Relaxed point defects in Mg12SbTe10I (Pmm2)

Each is one defect in a periodic cell, named by the atoms that it adds and removes. Nearby atoms may have rearranged, and its site needn't be the most stable one. Unless it was free, the lattice is the bulk crystal's, which may come from another functional.

One interstitial Sb atom (I4Mg48Sb5Te40, charge +3), loosely relaxed in r2SCAN+rVV10:
97
Lattice="0 9.203 0 -9.1368 4.6015 0 0 0 38.0058" pbc="T T T"
Sb -4.605 2.385 1.501
Sb -9.104 6.817 1.498
Sb -4.679 6.955 1.539
Sb -9.025 11.448 1.534
Sb -6.868 4.596 1.695
Mg -2.285 2.3 3.306
Mg -2.284 6.901 3.289
Mg -6.885 7.042 3.531
Mg -6.814 11.354 3.531
Te -2.255 4.604 4.813
Te -2.314 9.198 4.813
Te -6.854 4.597 5.005
Te -6.855 9.198 5.131
Mg -4.454 4.607 6.602
Mg -0.115 9.191 6.602
Mg -0.1 4.602 6.66
Mg -4.471 9.197 6.657
Te -4.545 2.317 8.127
Te -0.03 2.277 8.127
Te -4.541 6.885 8.139
Te -0.03 6.915 8.14
Mg -2.287 2.299 9.826
Mg -6.857 6.889 9.769
Mg -2.286 6.902 9.839
Mg -6.852 11.507 9.771
Te -6.854 4.597 11.314
Te -6.855 9.197 11.298
Te -2.275 4.598 11.357
Te -2.294 9.205 11.359
Mg -9.126 4.6 12.967
Mg -4.58 4.6 12.965
Mg -9.115 9.201 12.968
Mg -4.593 9.201 12.966
Te -9.129 6.901 14.526
Te -4.575 6.9 14.521
Te -9.13 11.502 14.525
Te -4.575 11.502 14.522
Mg -2.285 2.3 16.13
Mg -6.851 6.899 16.146
Mg -2.285 6.902 16.129
Mg -6.852 11.504 16.146
Te -6.854 4.6 17.718
Te -2.287 4.601 17.703
Te -6.853 9.202 17.715
Te -2.285 9.202 17.704
Mg -4.565 4.601 19.311
Mg -0.005 4.601 19.307
Mg -4.565 9.203 19.309
Mg -0.006 9.202 19.309
Te -4.566 2.3 20.883
Te -0.001 2.301 20.88
Te -4.566 6.902 20.882
Te -0.001 6.9 20.881
Mg -2.283 2.3 22.478
Mg -6.853 6.904 22.473
Mg -2.283 6.901 22.478
Mg -6.853 11.505 22.473
Te -6.853 4.603 24.056
Te -2.284 4.6 24.06
Te -6.853 9.204 24.056
Te -2.282 9.202 24.06
Mg -9.134 4.602 25.653
Mg -4.571 4.601 25.653
Mg -9.136 9.202 25.652
Mg -4.569 9.203 25.651
Te -9.132 6.902 27.249
Te -4.57 6.903 27.249
Te -9.133 11.503 27.248
Te -4.573 11.502 27.25
Mg -2.283 2.301 28.822
Mg -6.851 6.908 28.836
Mg -2.283 6.903 28.825
Mg -6.854 11.499 28.836
Te -6.852 4.603 30.445
Te -2.276 4.601 30.434
Te -2.29 9.205 30.436
Te -6.852 9.204 30.466
Mg -0.007 0.005 31.968
Mg -4.559 4.598 31.965
Mg -0.008 4.601 31.992
Mg -4.56 9.204 31.991
I -4.525 2.314 33.599
I -0.043 2.29 33.602
I -4.538 6.886 33.588
I -0.034 6.918 33.589
Te -6.849 4.603 35.965
Te -6.849 9.199 36.035
Te -2.168 4.639 36.207
Te -2.409 9.164 36.203
Mg -6.845 6.906 37.521
Mg -6.854 11.498 37.513
Mg -4.538 4.638 37.631
Mg -0.032 9.168 37.61
Mg -2.288 2.298 37.718
Mg -2.286 6.903 37.84
Mg -9.016 9.17 37.826
Mg -4.689 9.233 37.839

One interstitial Sb atom (I4Mg48Sb5Te40, charge -1), loosely relaxed in r2SCAN+rVV10:
97
Lattice="0 9.203 0 -9.1368 4.6015 0 0 0 38.0058" pbc="T T T"
Mg -1.943 2.285 0.131
Mg -4.572 4.604 0.148
Mg -7.199 6.922 0.128
Mg -4.573 9.205 0.086
Sb -0.001 6.895 1.48
Sb -4.619 6.928 1.68
Sb -4.525 11.481 1.679
Sb -0.059 0.741 1.811
Sb -9.087 8.45 1.802
Mg -2.054 2.306 3.263
Mg -7.092 6.879 3.26
Mg -2.286 6.967 3.307
Mg -6.854 11.437 3.308
Te -2.307 4.631 4.945
Te -6.833 4.562 4.952
Te -6.826 9.167 5
Te -2.32 9.228 5.01
Mg -4.568 4.597 6.524
Mg -0.013 4.615 6.494
Mg -9.129 13.784 6.498
Mg -4.576 9.198 6.587
Te -0.003 2.298 8.116
Te -0.002 6.898 8.145
Te -4.563 2.312 8.173
Te -4.58 6.882 8.174
Mg -2.266 2.304 9.701
Mg -6.877 6.894 9.702
Mg -2.282 6.9 9.703
Mg -6.86 11.502 9.704
Te -6.868 4.596 11.33
Te -2.274 4.603 11.329
Te -6.86 9.198 11.32
Te -2.281 9.205 11.32
Mg -4.57 4.601 12.88
Mg -9.134 9.205 12.903
Mg -4.57 9.203 12.88
Mg -0.008 9.2 12.903
Te -0.001 2.3 14.512
Te -4.569 6.902 14.497
Te -0.001 6.902 14.517
Te -4.569 11.503 14.497
Mg -2.29 2.301 16.082
Mg -6.848 6.902 16.082
Mg -2.291 6.902 16.084
Mg -6.847 11.504 16.084
Te -6.851 4.603 17.686
Te -2.287 4.601 17.687
Te -6.851 9.203 17.686
Te -2.287 9.203 17.685
Mg 0 0 19.269
Mg -4.569 4.602 19.274
Mg 0 4.602 19.269
Mg -4.569 9.203 19.274
Te -4.569 2.301 20.863
Te 0 2.301 20.862
Te -4.569 6.903 20.863
Te 0 6.902 20.862
Mg -2.284 2.3 22.461
Mg -6.853 6.904 22.461
Mg -2.284 6.902 22.461
Mg -6.853 11.504 22.461
Te -6.85 4.603 24.044
Te -2.287 4.601 24.044
Te -6.85 9.204 24.045
Te -2.287 9.202 24.045
Mg 0.001 -0.001 25.647
Mg -0.001 4.602 25.648
Mg -4.569 4.602 25.659
Mg -4.568 9.203 25.66
Te -4.569 2.301 27.235
Te -0.001 2.301 27.215
Te -4.568 6.902 27.235
Te -0.001 6.903 27.218
Mg -2.276 2.302 28.845
Mg -6.862 6.902 28.845
Mg -2.277 6.907 28.848
Mg -6.86 11.502 28.847
Te -6.87 4.602 30.403
Te -2.268 4.603 30.402
Te -6.864 9.201 30.406
Te -2.275 9.209 30.407
Mg -0.004 0.006 32.036
Mg -4.569 4.604 31.989
Mg -9.135 9.204 32.036
Mg -4.57 9.205 32.011
I -4.547 6.897 33.467
I -0.005 6.906 33.549
I -4.594 11.514 33.466
I -0.004 2.305 33.551
Te -2.471 4.539 36.219
Te -6.675 4.671 36.221
Te -6.68 9.184 36.175
Te -2.461 9.227 36.178
Mg 0 4.815 37.305
Mg -0.007 8.993 37.311
Mg -2.431 6.901 37.818
Mg -6.712 11.508 37.816

One interstitial Sb atom (I4Mg48Sb5Te40, charge -2, atomic moments summing to 0.4 μB), loosely relaxed in r2SCAN+rVV10:
97
Lattice="0 9.203 0 -9.1368 4.6015 0 0 0 38.0058" pbc="T T T"
Mg -2.134 2.211 0.191
Mg -8.863 9.017 0.2
Mg -6.678 11.467 0.172
Mg -4.472 4.645 0.338
Mg -2.1 6.747 0.325
Mg -8.919 4.61 0.442
Mg -4.466 9 0.396
Sb -8.889 11.362 1.915
Sb -4.451 11.441 1.894
Sb -9.053 6.894 1.971
Sb -4.328 6.805 2.056
Mg -6.718 6.809 3.406
Mg -2.156 2.291 3.551
Mg -2.053 6.871 3.594
Mg -6.671 11.395 3.588
Te -6.72 4.541 5.14
Te -2.131 4.568 5.216
Te -6.701 9.075 5.159
Te -2.13 9.189 5.192
Mg -8.978 4.574 6.688
Mg -4.45 4.58 6.667
Mg -8.97 9.143 6.694
Mg -4.429 9.138 6.679
Te -4.448 2.262 8.272
Te -8.997 6.857 8.323
Te -4.446 6.857 8.315
Te -9 11.464 8.29
Mg -2.171 2.268 9.805
Mg -6.721 6.879 9.846
Mg -2.147 6.863 9.814
Mg -6.719 11.485 9.811
Te -6.748 4.572 11.422
Te -2.183 4.566 11.409
Te -6.753 9.193 11.416
Te -2.183 9.173 11.401
Mg -9.043 4.59 12.949
Mg -4.466 9.196 12.945
Mg -4.464 4.593 12.954
Mg -9.041 9.191 12.953
Te -4.49 2.291 14.523
Te -9.064 6.891 14.524
Te -4.493 6.899 14.52
Te -9.068 11.495 14.525
Mg -2.213 2.303 16.088
Mg -6.779 6.903 16.081
Mg -2.217 6.907 16.088
Mg -6.781 11.504 16.08
Te -6.805 4.604 17.637
Te -2.244 4.607 17.643
Te -6.808 9.205 17.637
Te -2.246 9.208 17.647
Mg -9.092 4.624 19.222
Mg -4.528 4.618 19.237
Mg -9.095 9.22 19.224
Mg -4.534 9.221 19.238
Te -4.551 2.319 20.785
Te -9.116 6.923 20.767
Te -4.558 6.921 20.782
Te -9.11 11.525 20.756
Mg -2.262 2.329 22.388
Mg -6.847 6.927 22.394
Mg -2.257 6.957 22.367
Mg -6.845 11.534 22.389
Te -6.908 4.629 23.918
Te -2.292 4.654 23.871
Te -6.848 9.234 23.907
Te -2.259 9.238 23.921
Mg -4.593 4.669 25.482
Mg -0.02 4.657 25.507
Mg -4.555 9.245 25.531
Mg -0.018 0.053 25.627
Te -4.536 2.375 26.973
Te -4.658 6.939 27.015
Te -0.054 2.407 27.067
Te -0.045 6.909 27.065
Mg -2.382 6.835 28.646
Mg -6.807 11.633 28.606
Mg -2.328 2.326 28.726
Mg -6.916 7.094 28.724
Te -7.12 4.725 30.046
Te -2.461 9.159 30.068
Te -6.792 9.408 30.199
Te -2.457 4.595 30.291
Mg -4.909 4.749 31.72
Mg -0.011 4.767 31.815
Mg -0.354 9.378 31.982
Mg -4.541 9.665 32.031
Sb -8.415 7.067 33.035
I -5.859 11.924 33.254
I -4.492 7.006 33.404
I -0.548 6.954 33.352
I -2.493 1.469 33.589
Mg -6.804 6.886 35.162
Te -2.137 4.519 36.632
Te -6.593 9.269 36.562
Te -6.718 4.563 36.683
Te -2.1 9.02 36.8

One interstitial Mg atom (I4Mg49Sb4Te40, charge +2), relaxed in r2SCAN+rVV10:
97
Lattice="0 9.203 0 -9.1368 4.6015 0 0 0 38.0058" pbc="T T T"
Mg -4.497 4.63 0.047
Mg -0.072 4.579 0.045
Mg -4.501 9.178 0.038
Mg -0.067 9.233 0.042
Mg -6.853 6.905 0.126
Sb -9.114 11.509 1.594
Sb -4.591 11.502 1.59
Sb -0.04 2.305 1.665
Sb -4.53 6.907 1.665
Mg -2.313 2.297 3.43
Mg -2.257 6.906 3.43
Mg -6.851 11.504 3.425
Mg -6.853 6.904 3.456
Te -6.851 4.595 4.923
Te -2.285 4.601 4.909
Te -6.851 9.212 4.924
Te -2.286 9.203 4.918
Mg -0.001 0.002 6.588
Mg -4.565 4.605 6.587
Mg -0.003 4.599 6.586
Mg -4.568 9.202 6.592
Te -4.565 2.303 8.1
Te 0 2.302 8.102
Te -4.567 6.902 8.105
Te -0.004 6.902 8.096
Mg -6.854 11.502 9.745
Mg -2.283 2.304 9.753
Mg -6.853 6.9 9.752
Mg -2.282 6.905 9.753
Te -6.854 4.597 11.285
Te -2.283 4.605 11.288
Te -6.853 9.202 11.284
Te -2.283 9.207 11.288
Mg -9.136 4.601 12.915
Mg -4.57 4.601 12.912
Mg -9.135 9.203 12.915
Mg -4.569 9.203 12.912
Te -4.569 2.3 14.47
Te -9.136 6.902 14.473
Te -4.57 6.902 14.47
Te 0.001 6.902 14.473
Mg -2.285 2.302 16.078
Mg -6.852 6.901 16.079
Mg -2.286 6.903 16.078
Mg -6.852 11.503 16.079
Te -6.852 4.601 17.66
Te -2.285 4.602 17.66
Te -6.852 9.202 17.66
Te -2.285 9.204 17.659
Mg -0.001 0 19.246
Mg -4.568 4.602 19.248
Mg -0.001 4.601 19.247
Mg -4.568 9.203 19.248
Te -4.566 2.301 20.854
Te 0.001 2.301 20.854
Te -4.569 6.903 20.855
Te -0.003 6.902 20.853
Mg -2.282 2.299 22.419
Mg -6.853 6.903 22.419
Mg -2.285 6.901 22.419
Mg -6.853 11.504 22.413
Te -6.853 4.598 24.042
Te -2.284 4.6 24.05
Te -6.854 9.208 24.043
Te -2.283 9.202 24.049
Mg -4.571 4.595 25.584
Mg -9.135 9.208 25.587
Mg -4.572 9.209 25.583
Mg -9.133 13.798 25.584
Te -9.118 6.9 27.221
Te -4.588 6.903 27.219
Te 0 6.903 27.242
Te -4.568 11.503 27.24
Mg -2.261 2.297 28.73
Mg -2.309 6.904 28.728
Mg -6.852 6.902 28.761
Mg -6.852 11.503 28.761
Te -6.855 4.605 30.432
Te -2.287 4.601 30.384
Te -6.85 9.198 30.434
Te -2.287 9.201 30.388
Mg -4.553 4.436 31.883
Mg -0.019 4.764 31.88
Mg -0.019 9.04 31.884
Mg -4.551 9.36 31.893
I -0.172 2.301 33.46
I -4.408 6.898 33.47
I -4.565 2.302 33.638
I -0.01 6.901 33.631
Mg -6.863 6.902 34.677
Te -2.285 4.603 36.288
Te -6.846 4.664 36.335
Te -6.861 9.144 36.332
Te -2.284 9.205 36.285
Mg -2.297 2.302 37.885
Mg -2.271 6.905 37.886
Mg -6.854 11.505 37.976

I in place of one Sb atom (I5Mg48Sb3Te40, charge +2), relaxed in r2SCAN+rVV10:
96
Lattice="0 9.203 0 -9.1368 4.6015 0 0 0 38.0058" pbc="T T T"
I -0.008 2.308 1.443
Sb -4.537 2.309 1.54
Sb -4.604 6.9 1.535
Sb 0.001 6.903 1.491
Mg -2.264 6.901 3.27
Mg -6.87 11.508 3.274
Mg -2.668 2.306 3.611
Mg -6.428 6.9 3.641
Te -6.87 4.546 4.894
Te -2.274 4.656 4.887
Te -2.272 9.153 4.878
Te -6.869 9.259 4.884
Mg -4.569 4.598 6.6
Mg -0.003 4.602 6.609
Mg -4.57 9.21 6.592
Mg -0.008 9.204 6.609
Te -4.554 2.301 8.097
Te -0.002 2.301 8.095
Te -4.583 6.906 8.083
Te -0.002 6.903 8.103
Mg -2.279 2.303 9.791
Mg -6.855 6.901 9.783
Mg -2.294 6.904 9.772
Mg -6.849 11.504 9.775
Te -6.849 4.598 11.29
Te -2.289 4.609 11.291
Te -6.851 9.204 11.289
Te -2.287 9.2 11.291
Mg -0.001 4.606 12.947
Mg 0.001 9.201 12.947
Mg -4.569 4.602 12.953
Mg -4.569 9.203 12.952
Te -4.568 2.301 14.479
Te -0.001 2.302 14.473
Te -4.569 6.903 14.479
Te 0 6.903 14.481
Mg -2.283 2.302 16.114
Mg -6.855 6.902 16.114
Mg -2.285 6.904 16.116
Mg -6.852 11.503 16.116
Te -6.853 4.601 17.666
Te -2.284 4.603 17.666
Te -6.853 9.202 17.667
Te -2.284 9.205 17.667
Mg 0 0 19.285
Mg -4.569 4.602 19.284
Mg 0 4.602 19.284
Mg -4.569 9.203 19.285
Te -4.568 2.301 20.862
Te 0 2.301 20.863
Te -4.568 6.903 20.862
Te 0 6.902 20.863
Mg -2.284 2.301 22.461
Mg -6.853 6.904 22.461
Mg -2.284 6.902 22.46
Mg -6.853 11.506 22.461
Te -6.854 4.603 24.066
Te -2.283 4.602 24.066
Te -6.854 9.205 24.065
Te -2.283 9.203 24.065
Mg -0.001 0 25.647
Mg -4.569 4.602 25.643
Mg 0 4.602 25.647
Mg -4.569 9.204 25.643
Te -4.569 2.302 27.276
Te -0.001 2.301 27.278
Te -4.568 6.903 27.276
Te 0 6.903 27.279
Mg -2.286 2.301 28.836
Mg -6.852 6.903 28.835
Mg -2.285 6.902 28.837
Mg -6.852 11.505 28.837
Te -6.852 4.603 30.488
Te -2.286 4.601 30.489
Te -6.854 9.203 30.487
Te -2.284 9.204 30.487
Mg 0 0.006 32.008
Mg -4.569 4.603 32.005
Mg -0.001 4.599 32.009
Mg -4.569 9.205 32.001
I -4.569 2.3 33.64
I -4.57 6.906 33.641
I -0.002 6.905 33.647
I -0.001 2.303 33.661
Te -6.82 4.572 36.179
Te -2.322 4.634 36.179
Te -6.812 9.241 36.184
Te -2.325 9.174 36.188
Mg -2.478 2.305 37.579
Mg -6.656 6.906 37.566
Mg 0 4.752 37.667
Mg -0.002 9.055 37.672
Mg -2.337 6.902 37.814
Mg -6.801 11.509 37.817
Mg -4.571 4.603 37.937
Mg -4.569 9.208 37.954

I in place of one Sb atom (I5Mg48Sb3Te40, charge +1, atomic moments summing to 0.3 μB), relaxed in r2SCAN+rVV10:
96
Lattice="0 9.203 0 -9.1368 4.6015 0 0 0 38.0058" pbc="T T T"
Sb -4.656 6.92 1.447
Sb -9.106 11.478 1.505
Sb -4.558 2.312 1.596
I -0.294 2.225 2.101
Mg -2.344 6.898 3.205
Mg -6.885 11.505 3.296
Mg -6.607 6.898 3.447
Mg -2.704 2.281 3.702
Te -6.903 4.584 4.896
Te -2.369 4.699 4.936
Te -6.907 9.217 4.887
Te -2.385 9.078 4.956
Mg -0.056 4.607 6.549
Mg -4.642 4.632 6.595
Mg -4.661 9.159 6.602
Mg -0.059 9.191 6.552
Te -0.04 2.298 8.081
Te -0.016 6.898 8.106
Te -4.594 11.499 8.089
Te -4.634 6.894 8.172
Mg -2.312 2.302 9.738
Mg -2.3 6.904 9.75
Mg -6.87 11.5 9.746
Mg -6.925 6.896 9.778
Te -6.877 4.589 11.308
Te -2.297 4.6 11.294
Te -6.875 9.206 11.305
Te -2.297 9.209 11.294
Mg -4.58 4.601 12.923
Mg -0.019 4.605 12.936
Mg -4.581 9.201 12.922
Mg -0.021 9.198 12.938
Te -0.007 2.301 14.49
Te -4.574 6.901 14.481
Te -0.013 6.901 14.499
Te -4.574 11.502 14.481
Mg -2.293 2.3 16.106
Mg -6.855 6.902 16.105
Mg -2.298 6.901 16.113
Mg -6.855 11.503 16.106
Te -6.851 4.602 17.674
Te -2.29 4.598 17.677
Te -6.851 9.203 17.675
Te -2.288 9.203 17.677
Mg -0.001 0 19.284
Mg -4.571 4.601 19.288
Mg -0.001 4.601 19.283
Mg -4.569 9.204 19.288
Te -4.566 2.301 20.866
Te -9.136 6.902 20.865
Te -4.566 6.903 20.864
Te -9.136 11.504 20.865
Mg -2.282 2.3 22.466
Mg -6.85 6.905 22.462
Mg -2.283 6.902 22.465
Mg -6.851 11.506 22.464
Te -6.848 4.605 24.053
Te -2.28 4.602 24.058
Te -6.849 9.205 24.053
Te -2.28 9.202 24.058
Mg -9.13 4.602 25.645
Mg -4.565 4.603 25.647
Mg -9.129 9.203 25.645
Mg -4.566 9.203 25.647
Te -4.564 2.302 27.249
Te -9.126 6.902 27.247
Te -9.115 11.503 27.245
Te -4.56 6.903 27.251
Mg -2.276 2.305 28.822
Mg -6.845 6.905 28.833
Mg -2.264 6.907 28.818
Mg -6.841 11.508 28.841
Te -6.835 4.609 30.449
Te -2.255 4.609 30.421
Te -6.836 9.204 30.446
Te -2.256 9.205 30.423
Mg -9.124 4.617 31.998
Mg -4.534 4.622 31.975
Mg -9.123 9.204 31.998
Mg -4.536 9.201 31.974
I -4.435 2.313 33.511
I -9.078 6.91 33.59
I -4.493 6.912 33.583
I -0.026 6.913 33.56
Te -6.713 4.483 36.126
Te -6.676 9.4 36.077
Te -2.215 4.558 36.288
Te -2.189 9.259 36.302
Mg -6.768 6.947 37.335
Mg -8.954 9.173 37.733
Mg -8.974 4.627 37.803
Mg -2.252 6.904 37.805
Mg -6.79 11.516 37.848
Mg -2.279 2.314 37.877
Mg -4.544 4.587 37.931
Mg -4.534 9.249 37.915

I in place of one Mg atom (I5Mg47Sb4Te40, charge +1), relaxed in r2SCAN+rVV10:
96
Lattice="0 9.203 0 -9.1368 4.6015 0 0 0 38.0058" pbc="T T T"
Mg -6.808 11.478 0.502
Sb -8.683 6.892 1.143
Sb -4.534 6.893 1.559
Sb -4.369 2.298 1.706
Sb -0.065 6.873 1.788
Mg -6.67 6.903 3.27
Mg -2.431 6.87 3.359
Mg -6.829 11.508 3.537
Mg -2.879 2.283 3.983
Te -6.799 4.669 4.95
Te -6.797 9.139 4.945
Te -2.222 9.102 5.041
Te -2.218 4.663 5.061
Mg -9.049 4.61 6.636
Mg -9.038 9.196 6.643
Mg -4.547 4.657 6.656
Mg -4.545 9.134 6.651
Te -4.535 2.294 8.113
Te -9.092 6.903 8.172
Te -4.545 6.899 8.246
Te -9.066 11.507 8.162
Mg -2.258 2.313 9.772
Mg -6.841 6.908 9.845
Mg -2.21 6.914 9.804
Mg -6.794 11.51 9.795
Te -2.244 4.605 11.328
Te -2.243 9.225 11.328
Te -6.816 4.595 11.353
Te -6.816 9.224 11.353
Mg -9.106 4.62 12.966
Mg -4.523 4.624 12.957
Mg -9.106 9.223 12.966
Mg -4.523 9.225 12.957
Te -4.535 2.323 14.505
Te -9.107 6.921 14.514
Te -4.537 6.925 14.504
Te -9.114 11.523 14.515
Mg -2.258 2.325 16.124
Mg -6.82 6.924 16.121
Mg -2.262 6.926 16.128
Mg -6.822 11.525 16.117
Te -6.831 4.621 17.68
Te -2.27 4.624 17.685
Te -6.831 9.225 17.681
Te -2.271 9.228 17.683
Mg -9.12 4.618 19.276
Mg -4.554 4.617 19.289
Mg -9.119 9.22 19.277
Mg -4.553 9.221 19.289
Te -9.135 6.918 20.844
Te -9.135 11.519 20.844
Te -4.569 2.317 20.861
Te -4.565 6.918 20.859
Mg -2.278 2.307 22.442
Mg -6.857 6.907 22.439
Mg -2.276 6.909 22.443
Mg -6.86 11.508 22.444
Te -6.88 4.606 24.021
Te -2.292 4.606 24.026
Te -6.88 9.204 24.021
Te -2.292 9.208 24.025
Mg -4.59 4.597 25.586
Mg -0.017 4.591 25.618
Mg -4.59 9.198 25.586
Mg -0.017 9.208 25.618
Te -0.048 2.298 27.227
Te -4.624 6.897 27.174
Te -0.025 6.899 27.199
Te -4.61 11.498 27.174
Mg -2.336 6.887 28.726
Mg -2.355 2.284 28.776
Mg -6.887 6.891 28.779
Mg -6.875 11.492 28.767
Te -2.379 4.609 30.34
Te -2.382 9.162 30.344
Te -6.893 4.585 30.378
Te -6.891 9.198 30.379
Mg -4.625 4.616 31.943
Mg -0.082 4.589 31.854
Mg -4.626 9.161 31.948
Mg -0.084 9.176 31.857
I -4.413 2.288 33.441
I -0.126 2.282 33.401
I -0.204 6.881 33.422
I -4.756 6.887 33.61
Te -6.836 3.775 36.189
Te -6.798 9.993 36.191
Te -2.3 4.613 36.261
Te -2.289 9.159 36.268
I -7.246 6.879 36.669
Mg -2.167 2.289 37.787
Mg -9.114 9.403 37.839
Mg -2.343 6.881 37.901
Mg -9.124 13.565 37.87
Mg -4.604 4.586 37.979
Mg -4.577 9.205 37.992

I in place of one Mg atom (I5Mg47Sb4Te40, charge -3), loosely relaxed in r2SCAN+rVV10:
96
Lattice="0 9.203 0 -9.1368 4.6015 0 0 0 38.0058" pbc="T T T"
Mg -2.292 6.57 0.044
Mg -7.136 6.902 0.027
Mg -7.176 11.198 0.047
Mg -2.331 2.238 0.106
Mg -4.583 9.026 0.17
Mg -4.91 4.399 0.277
Mg -0.143 9.044 0.666
Sb -4.722 6.744 1.793
Sb -4.741 11.288 1.836
Sb -0.136 2.387 1.856
Sb -0.162 6.511 1.881
Mg -2.411 2.267 3.434
Mg -7.01 6.804 3.428
Mg -2.425 6.862 3.425
Mg -7.035 11.373 3.448
Te -6.957 4.5 5.069
Te -2.431 4.561 5.102
Te -6.939 9.092 5.117
Te -2.391 9.162 5.077
Mg -4.694 4.559 6.628
Mg -0.116 4.552 6.584
Mg -4.657 9.164 6.626
Mg -0.099 9.16 6.591
Te -0.075 2.26 8.226
Te -0.07 6.861 8.217
Te -4.641 6.867 8.25
Te -4.642 11.467 8.252
Mg -2.346 2.295 9.787
Mg -6.931 6.907 9.784
Mg -2.34 6.897 9.781
Mg -6.932 11.498 9.787
Te -6.893 4.606 11.376
Te -2.302 4.603 11.38
Te -6.89 9.205 11.389
Te -2.311 9.201 11.383
Mg -4.592 4.643 12.939
Mg -0.028 0.038 12.968
Mg -0.027 4.638 12.978
Mg -4.594 9.238 12.96
Te -4.552 2.352 14.506
Te -9.132 6.941 14.54
Te -4.56 6.936 14.517
Te -9.133 11.549 14.536
Mg -2.281 2.377 16.141
Mg -6.834 6.966 16.139
Mg -2.281 6.975 16.141
Mg -6.827 11.595 16.119
Te -6.767 9.294 17.637
Te -6.823 4.674 17.68
Te -2.242 4.679 17.674
Te -2.267 9.28 17.673
Mg -9.124 4.705 19.316
Mg -4.529 4.707 19.313
Mg -9.041 9.325 19.256
Mg -4.527 9.311 19.348
Te -4.493 2.423 20.839
Te -9.003 7.04 20.761
Te -4.51 6.998 20.839
Te -9.076 11.594 20.794
Mg -2.133 2.566 22.431
Mg -2.213 6.947 22.498
Mg -6.784 6.963 22.53
Mg -6.806 11.688 22.482
Te -1.908 9.378 23.729
Te -6.825 9.342 23.881
Te -6.683 4.705 24.087
Te -2.354 4.727 24.077
Mg -4.277 9.494 25.135
Mg -9.121 9.381 25.57
Mg -8.977 4.721 25.713
Mg -4.7 4.679 26.262
Te -4.236 7.347 26.712
Te -9.109 7.097 27.071
Te -4.506 11.292 27.06
Te -9.057 11.603 27.186
Mg -6.614 7.469 28.3
Mg -2.29 2.193 28.736
Mg -2.306 7.014 28.727
Te -5.884 4.961 28.882
Mg -7.189 11.849 29.316
Te -2.206 4.595 30.203
Te -2.012 9.185 30.338
Te -6.812 9.292 30.348
Mg -4.777 4.526 31.539
Mg -4.354 9.176 31.722
I -7.45 3.811 31.94
Mg -0.022 4.474 31.862
I -4.713 6.824 33.199
I -4.13 2.243 33.292
I -9.07 6.868 33.575
I -0.653 6.384 33.816
Mg -0.227 4.245 35.362
Te -6.731 9.076 36.335
Te -2.792 4.37 36.444
Te -7.18 4.441 36.667
Te -2.255 9.033 36.666

I in place of one Mg atom (I5Mg47Sb4Te40, charge -2, atomic moments summing to 0.6 μB), loosely relaxed in r2SCAN+rVV10:
96
Lattice="0 9.203 0 -9.1368 4.6015 0 0 0 38.0058" pbc="T T T"
Mg -2.281 6.627 0.038
Mg -7.094 6.92 0.037
Mg -7.121 11.237 0.036
Mg -2.296 2.295 0.08
Mg -4.87 4.453 0.234
Mg -4.539 9.071 0.212
Mg -0.12 9.066 0.648
Sb -0.11 2.406 1.823
Sb -0.132 6.517 1.827
Sb -4.692 6.77 1.78
Sb -4.706 11.36 1.805
Mg -2.376 2.271 3.424
Mg -6.992 6.825 3.424
Mg -2.38 6.853 3.415
Mg -7.019 11.405 3.426
Te -6.95 4.518 5.041
Te -2.379 9.161 5.037
Te -2.41 4.561 5.073
Te -6.925 9.12 5.076
Mg -4.681 4.558 6.607
Mg -0.097 4.557 6.572
Mg -4.646 9.163 6.603
Mg -0.095 9.162 6.578
Te -0.067 2.262 8.2
Te -4.638 6.865 8.22
Te -0.066 6.864 8.198
Te -4.638 11.465 8.223
Mg -2.343 2.292 9.768
Mg -6.924 6.896 9.767
Mg -2.342 6.89 9.765
Mg -6.926 11.491 9.768
Te -6.892 4.597 11.366
Te -2.311 4.596 11.369
Te -6.892 9.198 11.374
Te -2.319 9.195 11.367
Mg -0.034 0.025 12.944
Mg -4.598 4.628 12.931
Mg -4.599 9.227 12.941
Mg -0.031 4.626 12.952
Te -4.566 2.333 14.515
Te -0.007 2.327 14.531
Te -4.572 6.926 14.518
Te -0.008 6.933 14.53
Mg -2.288 2.358 16.118
Mg -6.849 6.954 16.112
Mg -2.29 6.957 16.116
Mg -6.846 11.57 16.101
Te -6.838 4.658 17.679
Te -2.264 4.661 17.683
Te -6.81 9.27 17.656
Te -2.277 9.261 17.681
Mg -9.128 4.681 19.282
Mg -4.551 4.683 19.284
Mg -9.085 9.296 19.254
Mg -4.55 9.288 19.3
Te -4.533 2.393 20.843
Te -9.065 7.002 20.797
Te -4.549 6.982 20.838
Te -9.098 11.58 20.818
Mg -2.203 2.478 22.413
Mg -2.251 6.962 22.438
Mg -6.821 6.963 22.485
Mg -6.825 11.631 22.463
Te -2.073 9.332 23.836
Te -6.855 9.306 23.95
Te -2.326 4.71 24.026
Te -6.772 4.688 24.065
Mg -4.404 9.405 25.305
Mg -0.014 4.76 25.592
Mg -9.066 4.693 25.673
Mg -4.572 4.669 25.865
Te -4.33 7.215 26.906
Te -0.049 2.454 27.09
Te -4.519 11.415 27.109
Te -9.088 11.6 27.204
Mg -6.769 7.426 28.382
Mg -2.287 2.232 28.841
Mg -2.266 7.009 28.851
Mg -6.872 11.675 28.94
Te -5.888 5.029 29.195
Te -2.177 4.604 30.318
Te -2.066 9.217 30.405
Te -6.796 9.293 30.36
I -7.498 3.913 31.667
Mg -4.666 4.499 31.784
Mg -4.387 9.14 31.807
Mg -9.103 9.151 31.951
I -4.689 6.82 33.325
I -4.283 2.203 33.401
I -9.111 6.932 33.589
I -0.397 6.523 33.853
Mg -0.146 4.325 35.445
Te -6.666 9.09 36.336
Te -2.735 4.438 36.389
Te -7.144 4.474 36.636
Te -2.243 9.082 36.65
